Relaxed structures from a DFT study of a free-standing (110) film of 4 cation layers cut from rutile (P42/mnm) GeO2; 2×1 cell, with 2 × (O replaced by NH) on each face per 36 Å² cell

They can include metastable forms, forms that only their symmetry keeps from distorting, and reference structures, such as a clean host or a free molecule. Many lattices were held, and may come from another functional. Learned potentials proposed many of the starting structures, and made any amorphous part.

A film (16 Ge, 4 H, 4 N and 28 O atoms), relaxed in r2SCAN+rVV10:
52
Lattice="5.7493 0 0 0 6.2284 0 0 0 27.5" pbc="T T F"
H 2.844 2.385 7.015
H 2.853 4.031 7.067
N 2.873 3.189 7.632
O 0.056 3.209 7.776
N 4.318 1.168 8.783
O 1.46 1.225 8.949
Ge 4.385 3.064 8.89
Ge 1.412 3.157 8.948
O 1.47 5.131 8.911
O 4.311 4.995 9.014
Ge 2.924 0.066 9.243
Ge 5.729 0.056 9.2
O 2.864 3.132 10.189
O 0.03 3.131 10.259
O 0.02 0.001 11.033
O 2.873 0.002 11.053
Ge 0.007 3.122 12.109
Ge 2.879 3.122 12.077
O 1.447 1.904 12.183
O 4.316 1.905 12.154
O 1.447 4.337 12.186
O 4.316 4.336 12.169
Ge 1.446 0.006 12.286
Ge 4.318 0.004 12.27
O 0.001 0.007 13.455
O 2.888 0.006 13.463
O 0.001 3.122 14.046
O 2.889 3.121 14.038
Ge 1.447 3.122 15.214
Ge 4.319 3.119 15.231
O 1.448 1.224 15.314
O 4.317 1.223 15.331
O 1.448 5.019 15.317
O 4.317 5.02 15.347
Ge 0.008 0.009 15.391
Ge 2.88 0.009 15.424
O 2.873 3.118 16.448
O 0.021 3.116 16.467
O 0.03 0.018 17.241
O 2.865 0.019 17.311
Ge 2.925 3.183 18.258
Ge 5.73 3.172 18.301
O 4.312 1.883 18.487
Ge 1.413 0.045 18.552
O 1.471 2.019 18.59
O 1.461 4.341 18.552
Ge 4.387 6.181 18.61
N 4.319 4.284 18.717
O 0.058 0.097 19.724
N 2.874 0.077 19.868
H 2.855 0.919 20.433
H 2.845 5.501 20.485
